Relaxed point defects in DyAl3C3 (R3m)

Each is one defect in a periodic cell, named by the atoms that it adds and removes. Nearby atoms may have rearranged, and its site needn't be the most stable one. Unless it was free, the lattice is the bulk crystal's, which may come from another functional.

One interstitial C atom (Al27C28Dy9, charge -3, atomic moments summing to 0.6 μB), loosely relaxed in r2SCAN+rVV10:
64
Lattice="-1.7084 -4.9318 8.6567 -3.4169 -3.9455 -8.6567 5.1253 -8.8773 0" pbc="T T T"
C 1.705 -12.814 -6.958
C -1.756 -6.921 -6.98
C -0.044 -9.891 -6.912
Al -1.718 -8.884 -6.459
Al 0.007 -11.814 -6.424
Al -3.392 -5.914 -6.436
Al 1.717 -12.818 -4.673
Al -0.012 -9.843 -4.69
Al -1.701 -6.921 -4.685
C 0.034 -11.81 -4.379
C -1.727 -8.883 -4.408
C 1.702 -8.848 -4.393
C 0.011 -5.957 -4.431
C -3.373 -5.912 -4.392
C -1.694 -2.956 -4.401
Al 0.019 -11.839 -2.378
Al -1.713 -8.905 -2.405
Al 1.668 -8.891 -2.395
Al -3.412 -5.894 -2.392
Al -0.048 -5.946 -2.426
Al -1.728 -2.98 -2.394
C -1.756 -10.853 -1.674
C 1.624 -4.993 -1.693
C 0.023 -13.855 -1.631
C 1.722 -10.847 -1.578
C -3.414 -7.895 -1.578
C -0.019 -7.915 -1.58
C 3.425 -7.899 -1.588
C -1.711 -4.949 -1.597
C -0.009 -1.975 -1.593
Dy -1.815 -12.879 -0.291
Dy -0.005 -15.76 -0.11
Dy -3.403 -9.886 -0.116
Dy 3.419 -9.857 -0.119
Dy -1.721 -6.921 -0.123
Dy 1.681 -6.933 -0.134
Dy -0.036 -3.946 -0.1
Dy 1.651 -12.783 -0.012
Dy 0.002 -9.963 -0.013
C -0.393 -12.094 1.032
C 1.667 -14.764 1.705
C 3.481 -11.81 1.69
C -1.72 -8.91 1.689
C 1.776 -8.804 1.651
C -0.032 -5.932 1.674
C 0.348 -11.561 2.069
Al -0.082 -13.775 2.188
Al -1.716 -10.929 2.177
Al -3.421 -7.887 2.212
Al 0.025 -7.92 2.21
Al -1.719 -4.908 2.217
Al 1.97 -10.669 2.326
Al -1.717 -8.917 3.938
Al 1.68 -14.78 3.96
Al 0.105 -11.771 4.035
Al -0.011 -5.929 3.959
Al 3.479 -11.841 4.056
Al 1.73 -8.815 4.116
C -0.016 -7.904 4.232
C 1.828 -10.782 4.33
C -1.709 -4.935 4.261
Al -0.068 -7.894 6.221
Al 1.742 -10.875 6.264
Al -1.711 -4.94 6.261

One interstitial Dy atom (Al27C27Dy10, charge +3), relaxed in r2SCAN+rVV10:
64
Lattice="-1.7084 -4.9318 8.6567 -3.4169 -3.9455 -8.6567 5.1253 -8.8773 0" pbc="T T T"
C -1.723 -6.933 -6.985
C 1.703 -12.869 -6.913
C -0.02 -9.871 -6.882
Al -0.002 -11.859 -6.424
Al 1.713 -13.029 -4.839
Al -0.126 -9.81 -4.769
Al -1.708 -6.919 -4.602
C -1.746 -8.874 -4.352
C -3.42 -6.002 -4.379
C 0.004 -5.953 -4.368
C -1.64 -3.018 -4.384
C 0.006 -11.864 -4.311
C 1.718 -8.909 -4.301
Dy 1.8 -10.934 -3.257
Al -1.124 -3.308 -2.467
Al -1.722 -8.884 -2.368
Al -3.427 -5.927 -2.399
Al 0.019 -5.945 -2.374
Al -0.426 -12.045 -2.322
Al 1.665 -8.469 -2.296
C -1.686 -4.973 -1.554
C 0.038 -1.998 -1.551
C -0.043 -13.847 -1.513
C -1.793 -10.876 -1.493
C -3.435 -7.899 -1.519
C 3.416 -7.862 -1.505
C -0.036 -7.834 -1.491
C 1.709 -4.952 -1.516
C 1.588 -10.776 -1.142
Dy -0.002 -15.79 -0.117
Dy 1.711 -12.805 -0.115
Dy -3.441 -9.868 -0.09
Dy 3.404 -9.889 -0.106
Dy -1.732 -6.9 -0.09
Dy -1.753 -12.854 0.007
Dy -0.071 -9.838 -0.013
Dy 1.702 -6.868 0.004
Dy 0.037 -3.98 -0.031
C 1.728 -14.797 1.746
C -0.021 -11.868 1.744
C 3.412 -11.853 1.654
C -1.708 -8.896 1.719
C 1.705 -8.873 1.748
C -0.001 -5.919 1.673
Al 0.006 -13.824 2.234
Al 1.718 -10.876 2.217
Al -3.401 -7.917 2.208
Al -1.639 -4.896 2.214
Al -0.01 -2.081 2.214
Al -1.743 -10.902 2.251
Al 0.011 -7.859 2.25
Al 1.641 -4.911 2.265
Al 1.872 -14.727 3.827
Al -1.627 -8.944 3.885
Al 1.676 -8.923 3.94
Al 0.005 -11.825 3.951
Al 3.402 -11.847 4.027
Al -0.004 -5.938 4.054
C 1.713 -10.874 4.281
C 0.015 -7.904 4.289
C -1.654 -4.915 4.28
Al 1.68 -10.855 6.278
Al 0.016 -7.92 6.284
Al -1.718 -4.942 6.26

One interstitial Al atom (Al28C27Dy9, charge +3), loosely relaxed in r2SCAN+rVV10:
64
Lattice="-1.7084 -4.9318 8.6567 -3.4169 -3.9455 -8.6567 5.1253 -8.8773 0" pbc="T T T"
C -1.712 -6.922 -6.974
C 1.695 -12.87 -6.915
C -0.03 -9.866 -6.893
Al 0.002 -11.851 -6.429
Al 1.7 -13.003 -4.796
Al -0.143 -9.801 -4.787
Al -1.712 -6.919 -4.613
C -1.75 -8.871 -4.355
C -3.42 -5.986 -4.369
C 0.087 -11.804 -4.317
C 1.709 -8.995 -4.316
C -0.004 -5.942 -4.349
C -1.799 -2.924 -4.327
Al 1.707 -10.867 -3.579
Al -1.701 -8.898 -2.366
Al -3.41 -5.931 -2.378
Al 0.013 -5.939 -2.361
Al -0.18 -11.957 -2.297
Al 1.709 -8.687 -2.296
Al -1.529 -3.079 -2.313
C 1.707 -10.869 -1.637
C -0.013 -13.839 -1.505
C -1.719 -10.875 -1.499
C -3.42 -7.909 -1.516
C 0.001 -7.899 -1.497
C 3.421 -7.891 -1.507
C -1.695 -4.964 -1.524
C 1.713 -4.953 -1.514
C 0.017 -1.994 -1.522
Dy 0.005 -15.801 -0.125
Dy 1.722 -12.849 -0.088
Dy -3.411 -9.881 -0.09
Dy 3.436 -9.877 -0.09
Dy -1.704 -6.92 -0.092
Dy 0.028 -3.976 -0.089
Dy -1.74 -12.846 -0.034
Dy -0.003 -9.877 -0.047
Dy 1.703 -6.886 -0.036
C 3.402 -11.846 1.647
C 1.726 -14.79 1.74
C -0.002 -11.862 1.745
C -1.724 -8.887 1.74
C 1.711 -8.892 1.744
C -0.005 -5.936 1.683
Al -0.002 -13.831 2.229
Al -3.425 -7.904 2.219
Al -1.639 -4.901 2.216
Al 1.631 -4.905 2.244
Al -0.006 -2.074 2.218
Al -1.726 -10.87 2.271
Al 1.725 -10.877 2.269
Al -0.007 -7.892 2.271
Al 1.845 -14.725 3.86
Al -0.001 -11.847 4.003
Al -1.708 -8.896 4.009
Al 1.699 -8.899 4.001
Al -0.005 -5.936 4.044
Al 3.413 -11.852 4.056
C 1.719 -10.873 4.31
C 0.003 -7.902 4.308
C -1.665 -4.921 4.286
Al 1.692 -10.856 6.299
Al 0.008 -7.918 6.295
Al -1.708 -4.955 6.277

C in place of one Dy atom (Al27C28Dy8, charge +1), loosely relaxed in r2SCAN+rVV10:
63
Lattice="-1.7084 -4.9318 8.6567 -3.4169 -3.9455 -8.6567 5.1253 -8.8773 0" pbc="T T T"
C 1.71 -12.822 -6.969
C 0.014 -9.85 -6.972
C -1.713 -6.889 -6.968
Al 0.03 -11.85 -6.395
Al -1.712 -8.844 -6.398
Al -3.39 -5.89 -6.368
Al 0.015 -9.843 -4.676
Al 1.707 -12.82 -4.562
Al -1.714 -6.908 -4.602
C -0.004 -11.83 -4.366
C -1.705 -8.879 -4.367
C 1.721 -8.87 -4.377
C -3.398 -5.912 -4.326
C -0.021 -5.901 -4.343
C -1.703 -2.974 -4.321
Al 1.729 -8.615 -2.47
Al -0.089 -11.785 -2.398
Al -1.707 -8.884 -2.374
Al -3.417 -6.005 -2.377
Al 0.221 -6.039 -2.443
Al -1.64 -2.917 -2.371
C -1.712 -10.847 -1.522
C -3.413 -7.89 -1.509
C 0.014 -7.897 -1.539
C 3.422 -7.889 -1.527
C 1.723 -4.934 -1.535
C -0.003 -1.976 -1.503
C 0.373 -13.575 -1.388
C 1.679 -11.311 -1.378
C -2.107 -4.712 -1.365
C 1.713 -12.828 -1.31
Dy -3.411 -9.858 -0.066
Dy 0.054 -15.727 -0.031
Dy -1.637 -12.815 -0.044
Dy 0.032 -9.918 -0.047
Dy 3.403 -9.922 -0.03
Dy 1.711 -6.899 0.041
Dy -1.757 -6.846 -0.024
Dy -0.073 -3.929 -0.023
C -1.724 -8.878 1.688
C 1.704 -8.894 1.684
C -0.018 -5.908 1.67
C 1.708 -14.873 1.792
C -0.064 -11.797 1.791
C 3.486 -11.796 1.788
Al 0.095 -13.768 2.188
Al 1.725 -10.947 2.185
Al -1.789 -4.883 2.218
Al -1.747 -10.823 2.262
Al -3.426 -7.922 2.292
Al -0.029 -7.9 2.258
Al -0.018 -11.82 3.913
Al 1.719 -14.812 3.99
Al 3.439 -11.834 3.985
Al 1.702 -8.896 3.979
Al -0.023 -5.903 4.007
Al -1.707 -8.865 4.061
C 1.714 -10.857 4.279
C 0.006 -7.888 4.291
C -1.711 -4.927 4.303
Al 1.518 -10.975 6.191
Al 0.008 -7.886 6.286
Al -1.713 -4.926 6.28

C in place of one Dy atom (Al27C28Dy8, charge -1), loosely relaxed in r2SCAN+rVV10:
63
Lattice="-1.7084 -4.9318 8.6567 -3.4169 -3.9455 -8.6567 5.1253 -8.8773 0" pbc="T T T"
C 1.729 -12.805 -6.928
C 0.02 -9.845 -6.946
C -1.693 -6.885 -6.934
Al 0.002 -11.86 -6.388
Al -1.733 -8.864 -6.383
Al -3.399 -5.898 -6.372
Al 0.038 -9.826 -4.694
Al 1.724 -12.809 -4.603
Al -1.688 -6.898 -4.618
C 1.729 -8.855 -4.373
C 0.004 -11.829 -4.35
C -1.694 -8.874 -4.345
C -3.394 -5.901 -4.309
C 0.007 -5.911 -4.334
C -1.7 -2.972 -4.304
Al 0.075 -11.596 -2.393
Al 1.706 -8.845 -2.388
Al -3.156 -5.935 -2.356
Al 0.026 -5.937 -2.353
Al -1.663 -8.853 -2.342
Al -1.801 -3.018 -2.309
C -0.314 -13.926 -1.854
C 1.73 -10.752 -1.59
C -1.597 -4.958 -1.58
C -1.674 -10.854 -1.495
C -3.399 -7.852 -1.487
C 0.016 -7.886 -1.499
C 3.431 -7.87 -1.494
C 1.733 -4.933 -1.494
C 0.013 -1.965 -1.484
C 0.601 -13.521 -1.066
Dy -3.398 -9.85 -0.062
Dy 3.387 -9.925 -0.097
Dy -0.08 -3.932 -0.076
Dy 0.043 -15.81 0.047
Dy 0.055 -9.902 -0.031
Dy 1.705 -6.902 -0.048
Dy -1.713 -6.835 -0.019
Dy -1.714 -12.779 0.064
C -1.71 -8.866 1.711
C 1.706 -8.893 1.728
C -0.014 -5.912 1.737
C 1.724 -14.865 1.824
C -0.064 -11.8 1.776
C 3.481 -11.802 1.809
Al 0.121 -13.753 2.208
Al 1.718 -10.95 2.205
Al -1.774 -4.882 2.246
Al -1.711 -10.792 2.297
Al -3.378 -7.909 2.322
Al -0.018 -7.902 2.283
Al -0.03 -11.835 3.945
Al 1.714 -14.81 4.031
Al 3.433 -11.823 4.018
Al 1.706 -8.909 4.005
Al -0.017 -5.905 4.027
Al -1.708 -8.872 4.133
C 1.687 -10.878 4.263
C 0.013 -7.891 4.329
C -1.702 -4.923 4.336
Al 1.497 -10.96 6.2
Al 0.03 -7.898 6.322
Al -1.708 -4.907 6.31

C in place of one Dy atom (Al27C28Dy8, charge -3), loosely relaxed in r2SCAN+rVV10:
63
Lattice="-1.7084 -4.9318 8.6567 -3.4169 -3.9455 -8.6567 5.1253 -8.8773 0" pbc="T T T"
C 1.702 -12.853 -6.857
C 0.012 -9.834 -6.931
C -1.701 -6.879 -6.921
Al -0.006 -11.846 -6.393
Al -1.707 -8.83 -6.413
Al -3.396 -5.915 -6.347
Al 0.025 -9.788 -4.763
Al -1.699 -6.892 -4.595
Al 1.658 -12.829 -4.55
C -0.019 -11.749 -4.422
C -1.693 -8.855 -4.356
C 1.73 -8.845 -4.368
C -3.402 -5.927 -4.287
C 0.014 -5.914 -4.323
C -1.729 -2.99 -4.282
Al 0.042 -11.374 -2.493
Al 1.725 -8.818 -2.369
Al -1.691 -8.839 -2.336
Al -3.286 -5.962 -2.304
Al 0.016 -5.923 -2.335
Al -1.846 -3.044 -2.283
C 0.224 -13.143 -1.942
C 1.735 -10.684 -1.575
C -1.675 -10.746 -1.549
C -3.35 -7.915 -1.514
C 0.038 -7.852 -1.496
C 3.443 -7.919 -1.493
C -1.646 -4.972 -1.543
C 1.784 -4.913 -1.514
C 0.023 -1.987 -1.488
C 0.017 -14.267 -1.369
Dy -1.567 -12.836 -0.078
Dy 3.385 -9.95 -0.085
Dy -0.05 -3.949 -0.071
Dy -3.388 -9.902 -0.034
Dy 0.041 -9.884 -0.03
Dy -1.741 -6.865 -0.031
Dy 1.716 -6.895 -0.031
Dy 0.005 -15.947 0.083
C 1.694 -8.895 1.746
C -0.007 -5.908 1.748
C 1.72 -14.883 1.83
C -0.031 -11.8 1.79
C 3.472 -11.814 1.83
C -1.719 -8.88 1.756
Al 0.123 -13.761 2.199
Al 1.734 -10.929 2.23
Al -1.777 -4.897 2.241
Al -1.711 -10.835 2.294
Al -3.414 -7.938 2.346
Al -0.017 -7.899 2.287
Al 1.704 -14.823 4.043
Al -0.002 -11.821 3.98
Al 3.441 -11.845 4.03
Al 1.716 -8.88 4.032
Al 0 -5.895 4.011
Al -1.717 -8.875 4.116
C 1.726 -10.853 4.336
C 0.006 -7.883 4.328
C -1.707 -4.944 4.337
Al 1.618 -10.986 6.303
Al 0.04 -7.877 6.325
Al -1.677 -4.95 6.323

C in place of one Dy atom (Al27C28Dy8, charge -2, atomic moments summing to 0.5 μB), loosely relaxed in r2SCAN+rVV10:
63
Lattice="-1.7084 -4.9318 8.6567 -3.4169 -3.9455 -8.6567 5.1253 -8.8773 0" pbc="T T T"
C 1.712 -12.848 -6.869
C 0.018 -9.828 -6.944
C -1.693 -6.879 -6.935
Al -0.01 -11.848 -6.393
Al -1.718 -8.833 -6.406
Al -3.396 -5.917 -6.349
Al 0.034 -9.784 -4.764
Al 1.674 -12.82 -4.576
Al -1.691 -6.889 -4.595
C -0.01 -11.751 -4.424
C -1.691 -8.856 -4.352
C 1.736 -8.843 -4.369
C -3.397 -5.919 -4.29
C 0.016 -5.912 -4.322
C -1.722 -2.986 -4.288
Al 0.053 -11.369 -2.501
Al 1.723 -8.823 -2.372
Al -1.686 -8.837 -2.336
Al -3.26 -5.97 -2.317
Al 0.011 -5.927 -2.337
Al -1.838 -3.039 -2.291
C 0.185 -13.145 -1.938
C 1.734 -10.696 -1.582
C -1.681 -10.769 -1.529
C -3.372 -7.91 -1.494
C 0.026 -7.863 -1.495
C 3.431 -7.92 -1.484
C -1.654 -4.97 -1.547
C 1.773 -4.924 -1.501
C 0.013 -1.991 -1.479
C 0.001 -14.269 -1.386
Dy 3.374 -9.949 -0.089
Dy -0.062 -3.952 -0.072
Dy -1.591 -12.824 -0.042
Dy -3.384 -9.9 -0.039
Dy 0.053 -9.884 -0.025
Dy -1.733 -6.853 -0.023
Dy 1.709 -6.897 -0.034
Dy 0.016 -15.948 0.1
C -1.711 -8.878 1.745
C 1.698 -8.896 1.742
C -0.006 -5.911 1.748
C 1.722 -14.881 1.824
C -0.031 -11.797 1.788
C 3.476 -11.815 1.83
Al 0.133 -13.755 2.202
Al 1.736 -10.93 2.23
Al -1.775 -4.896 2.246
Al -1.706 -10.824 2.299
Al -3.396 -7.934 2.343
Al -0.016 -7.901 2.291
Al 1.707 -14.821 4.042
Al -0.002 -11.821 3.979
Al 3.444 -11.841 4.029
Al 1.719 -8.881 4.034
Al -0.001 -5.897 4.019
Al -1.712 -8.874 4.127
C 1.726 -10.853 4.335
C 0.011 -7.885 4.333
C -1.704 -4.94 4.341
Al 1.597 -10.995 6.292
Al 0.035 -7.885 6.326
Al -1.69 -4.95 6.322

C in place of one Al atom (Al26C28Dy9, charge +1), loosely relaxed in r2SCAN+rVV10:
63
Lattice="-1.7084 -4.9318 8.6567 -3.4169 -3.9455 -8.6567 5.1253 -8.8773 0" pbc="T T T"
C 1.711 -12.825 -7.288
C 0.006 -9.898 -6.906
C -1.737 -6.877 -6.918
Al 0.126 -11.91 -6.451
Al -3.413 -5.774 -6.455
Al -1.707 -8.878 -6.388
Al 0.067 -9.903 -4.675
Al -1.708 -6.825 -4.668
C 1.711 -12.824 -4.366
C 0.374 -12.051 -4.376
C -1.692 -8.874 -4.372
C 1.711 -8.866 -4.361
C 0.015 -5.926 -4.353
C -3.404 -5.495 -4.374
C -2.069 -3.18 -4.376
Al -1.679 -8.86 -2.397
Al 1.701 -8.864 -2.379
Al 0.006 -5.923 -2.364
Al 0.052 -11.865 -2.346
Al -3.407 -5.855 -2.342
Al -1.757 -3.001 -2.344
C -1.685 -10.867 -1.594
C -3.404 -7.863 -1.612
C 3.402 -7.886 -1.553
C -0.02 -2.001 -1.61
C -0.002 -13.798 -1.519
C 1.699 -10.859 -1.518
C 0.004 -7.891 -1.514
C -1.712 -4.932 -1.497
C 1.708 -4.937 -1.513
Dy -3.426 -9.851 -0.17
Dy 0 -15.795 -0.141
Dy -1.705 -12.826 -0.1
Dy 0.008 -9.861 -0.1
Dy 3.431 -9.851 -0.14
Dy -1.704 -6.91 -0.073
Dy 1.717 -6.906 -0.074
Dy 0.008 -3.941 -0.074
Dy 1.711 -12.822 -0.044
C 1.701 -14.827 1.75
C -0.006 -11.835 1.681
C 3.438 -11.817 1.75
C -1.745 -8.87 1.737
C 1.738 -8.869 1.75
C -0.001 -5.919 1.694
Al -1.702 -10.854 2.243
Al -3.539 -7.967 2.202
Al -0.003 -13.802 2.25
Al 1.7 -10.851 2.251
Al 0.002 -7.891 2.268
Al -1.701 -4.936 2.269
Al 1.644 -14.83 3.984
Al 0 -11.837 4.029
Al 3.414 -11.764 3.985
Al -1.777 -8.919 3.989
Al 1.775 -8.916 3.981
Al 0.005 -5.921 4.026
C 1.7 -10.857 4.297
C 0.006 -7.905 4.285
C -1.709 -4.93 4.281
Al -1.728 -4.921 6.245
Al 1.692 -10.852 6.278
Al -0.002 -7.925 6.258

Dy in place of one C atom (Al27C26Dy10, charge +1), loosely relaxed in r2SCAN+rVV10:
63
Lattice="-1.7084 -4.9318 8.6567 -3.4169 -3.9455 -8.6567 5.1253 -8.8773 0" pbc="T T T"
C 1.714 -12.824 -6.965
C -0.018 -9.835 -6.885
C -1.712 -6.89 -6.936
Al 0.03 -11.848 -6.449
Al -1.726 -8.842 -6.382
Al -3.374 -5.885 -6.395
Al -0.05 -9.89 -4.709
Al 1.704 -12.819 -4.603
Al -1.718 -6.907 -4.58
C 0.015 -11.844 -4.365
C -3.388 -5.898 -4.351
C -1.714 -8.873 -4.349
C 1.74 -8.857 -4.282
C -0.029 -5.9 -4.333
C -1.71 -2.99 -4.348
Al -0.009 -11.823 -2.355
Al 1.111 -9.217 -2.404
Al -3.389 -5.915 -2.361
Al -1.698 -2.984 -2.358
Al -1.703 -8.912 -2.347
Al -0.009 -5.913 -2.339
C 0.062 -13.789 -1.52
C -1.685 -10.865 -1.493
C 1.719 -10.918 -1.507
C -3.355 -7.883 -1.546
C -0.047 -7.892 -1.499
C -1.689 -4.937 -1.535
C 1.699 -4.894 -1.509
C 0.032 -2.028 -1.544
Dy 0.051 -15.773 -0.057
Dy 1.718 -12.827 -0.069
Dy 3.427 -9.9 -0.069
Dy -3.373 -9.885 0.021
Dy -1.703 -6.892 -0.042
Dy 1.679 -6.89 -0.006
Dy -0.009 -3.954 -0.043
Dy -1.718 -12.797 0.063
Dy -0.034 -9.868 0.055
C -1.724 -8.88 1.719
C 1.688 -14.803 1.797
C -0.023 -11.822 1.805
C 3.415 -11.816 1.791
C 1.677 -8.873 1.767
C -0.021 -5.907 1.769
Al 0.001 -13.815 2.273
Al -1.763 -10.816 2.303
Al 1.716 -10.843 2.266
Al -3.422 -7.939 2.265
Al -0.04 -7.892 2.271
Al -1.718 -4.926 2.256
Al 1.704 -14.897 3.936
Al -0.095 -11.778 3.94
Al 3.507 -11.777 3.929
Al 1.709 -8.815 3.931
Al 0.019 -5.928 3.951
Al -1.711 -8.868 4.079
C -0.003 -7.887 4.305
C 1.711 -10.874 4.367
C -1.74 -4.909 4.359
Dy 1.699 -12.801 5.815
Al 1.713 -10.138 6.236
Al -1.14 -5.256 6.241
Al 0.036 -7.871 6.307

Dy in place of one C atom (Al27C26Dy10, charge +3), loosely relaxed in r2SCAN+rVV10:
63
Lattice="-1.7084 -4.9318 8.6567 -3.4169 -3.9455 -8.6567 5.1253 -8.8773 0" pbc="T T T"
C 1.727 -12.835 -6.983
C -1.712 -6.89 -6.96
C -0.016 -9.843 -6.898
Al 0.037 -11.863 -6.459
Al -1.74 -8.828 -6.371
Al -3.372 -5.891 -6.388
Al -0.074 -9.904 -4.766
Al 1.71 -12.823 -4.598
Al -1.716 -6.901 -4.562
C 0.011 -11.845 -4.371
C -1.715 -8.872 -4.346
C 1.705 -8.87 -4.299
C -3.389 -5.9 -4.341
C -0.032 -5.895 -4.336
C -1.707 -2.992 -4.346
Al 1.046 -9.28 -2.467
Al -0.011 -11.831 -2.37
Al -1.716 -8.915 -2.356
Al -3.375 -5.915 -2.357
Al 0.015 -5.916 -2.356
Al -1.681 -2.977 -2.363
C 0.052 -13.774 -1.51
C -1.653 -10.861 -1.496
C 1.721 -10.879 -1.525
C -3.317 -7.88 -1.495
C 0.027 -7.892 -1.518
C -1.682 -4.93 -1.499
C 1.736 -4.929 -1.509
C 0.06 -2.041 -1.501
Dy 0.036 -15.78 -0.069
Dy 1.727 -12.823 -0.087
Dy 3.437 -9.892 -0.061
Dy -3.371 -9.889 0.015
Dy -1.7 -6.892 -0.044
Dy 1.666 -6.867 0.029
Dy -0.008 -3.944 -0.041
Dy -1.703 -12.792 0.066
Dy -0.006 -9.869 0.078
C -1.715 -8.876 1.693
C 1.702 -14.81 1.783
C -0.018 -11.825 1.798
C 3.426 -11.826 1.788
C 1.682 -8.883 1.768
C -0.026 -5.905 1.766
Al 0.007 -13.819 2.259
Al 1.726 -10.856 2.268
Al -1.776 -10.805 2.301
Al -3.413 -7.944 2.264
Al -0.046 -7.885 2.288
Al -1.72 -4.921 2.267
Al 1.696 -14.905 3.938
Al -0.112 -11.775 3.911
Al 1.704 -8.812 3.911
Al 3.503 -11.778 3.95
Al 0.002 -5.922 3.997
Al -1.709 -8.868 4.097
C -0.002 -7.887 4.311
C 1.701 -10.874 4.368
C -1.778 -4.891 4.392
Dy 1.598 -12.796 5.811
Al 1.74 -10.123 6.214
Al 0.049 -7.859 6.3
Al -1.199 -5.218 6.295

Dy in place of one C atom (Al27C26Dy10, charge +5), loosely relaxed in r2SCAN+rVV10:
63
Lattice="-1.7084 -4.9318 8.6567 -3.4169 -3.9455 -8.6567 5.1253 -8.8773 0" pbc="T T T"
C 1.78 -12.794 -6.995
C 0.065 -9.824 -6.984
C -1.664 -6.896 -6.945
Al 0.144 -11.764 -6.683
Al -1.675 -8.891 -6.409
Al -3.397 -5.907 -6.415
Al 1.796 -12.777 -4.672
Al 0.098 -9.811 -4.681
Al -1.687 -6.91 -4.688
C -1.653 -8.931 -4.373
C 1.776 -8.944 -4.38
C -3.418 -5.872 -4.386
C -1.718 -2.894 -4.374
C 0.086 -5.891 -4.342
Al -1.653 -8.863 -2.38
Al 1.767 -8.862 -2.383
Al -3.337 -5.881 -2.396
Al -1.637 -2.958 -2.373
Al -0.17 -6.027 -2.324
Al 0.219 -11.73 -2.185
C 0.063 -13.747 -1.633
C -1.613 -10.844 -1.614
C 1.811 -10.804 -1.479
C -3.343 -7.884 -1.544
C 0.042 -7.901 -1.529
C 3.491 -7.891 -1.522
C -1.674 -4.921 -1.523
C 0.063 -1.944 -1.493
Dy 0.123 -15.763 -0.177
Dy -1.655 -12.815 -0.093
Dy 3.495 -9.86 -0.123
Dy 0.068 -9.806 -0.065
Dy 1.736 -6.889 -0.147
Dy 0.041 -3.938 -0.066
Dy 1.812 -12.804 -0.028
Dy -3.359 -9.821 -0.034
Dy -1.675 -6.892 -0.047
C 1.776 -14.769 1.623
C 0.036 -11.85 1.725
C 3.439 -11.818 1.724
C -1.682 -8.867 1.739
C 1.829 -8.814 1.742
C 0.044 -5.93 1.727
Al 0.096 -13.879 2.194
Al -1.664 -10.85 2.219
Al -3.416 -7.791 2.21
Al 1.748 -10.801 2.252
Al 0.068 -7.896 2.258
Al -1.662 -4.926 2.26
Al 0.008 -12.028 3.847
Al -1.856 -8.808 3.851
Al 3.432 -11.847 3.997
Al 0.013 -5.919 3.994
Al 1.779 -14.768 4.066
C 1.601 -10.885 4.334
Dy 2.145 -8.62 4.255
C -0.077 -7.986 4.346
C -1.658 -4.923 4.298
Al -0.03 -9.896 5.044
Al 1.888 -10.964 6.33
Al -1.623 -4.924 6.283
Al 0.006 -7.703 6.354
C 0.047 -9.851 6.999

Dy in place of one C atom (Al27C26Dy10, charge +2, atomic moments summing to 0.6 μB), loosely relaxed in r2SCAN+rVV10:
63
Lattice="-1.7084 -4.9318 8.6567 -3.4169 -3.9455 -8.6567 5.1253 -8.8773 0" pbc="T T T"
C 1.721 -12.83 -6.971
C -0.016 -9.839 -6.891
C -1.713 -6.89 -6.946
Al 0.031 -11.853 -6.449
Al -1.727 -8.839 -6.379
Al -3.375 -5.886 -6.392
Al -0.054 -9.894 -4.72
Al 1.706 -12.82 -4.6
Al -1.717 -6.903 -4.571
C 0.014 -11.844 -4.365
C -1.712 -8.871 -4.346
C 1.732 -8.861 -4.285
C -3.389 -5.899 -4.346
C -0.029 -5.899 -4.33
C -1.709 -2.99 -4.346
Al -0.013 -11.822 -2.358
Al 1.109 -9.223 -2.412
Al -3.395 -5.911 -2.359
Al -1.699 -2.974 -2.359
Al -1.705 -8.908 -2.346
Al 0 -5.914 -2.342
C 0.054 -13.772 -1.51
C -1.681 -10.859 -1.481
C 1.709 -10.904 -1.505
C -3.356 -7.877 -1.523
C -0.038 -7.892 -1.488
C -1.692 -4.93 -1.521
C 1.707 -4.892 -1.495
C 0.035 -2.021 -1.524
Dy 0.03 -15.776 -0.071
Dy 1.722 -12.826 -0.079
Dy 3.424 -9.888 -0.076
Dy -1.701 -6.891 -0.052
Dy -0.011 -3.951 -0.053
Dy -3.377 -9.886 0.02
Dy 1.68 -6.886 -0.026
Dy -1.71 -12.789 0.058
Dy -0.028 -9.876 0.057
C -1.722 -8.878 1.708
C 1.691 -14.807 1.788
C -0.021 -11.823 1.802
C 3.42 -11.82 1.787
C 1.681 -8.878 1.763
C -0.021 -5.909 1.766
Al 0.002 -13.814 2.268
Al -1.766 -10.813 2.305
Al 1.718 -10.848 2.266
Al -3.42 -7.941 2.264
Al -0.038 -7.893 2.275
Al -1.719 -4.925 2.255
Al 1.703 -14.902 3.932
Al -0.098 -11.778 3.935
Al 3.507 -11.78 3.933
Al 1.709 -8.818 3.931
Al 0.024 -5.933 3.96
Al -1.712 -8.868 4.087
C -0.003 -7.891 4.308
C 1.71 -10.876 4.37
C -1.741 -4.91 4.363
Dy 1.69 -12.814 5.8
Al 1.72 -10.159 6.242
Al -1.139 -5.253 6.245
Al 0.038 -7.87 6.307
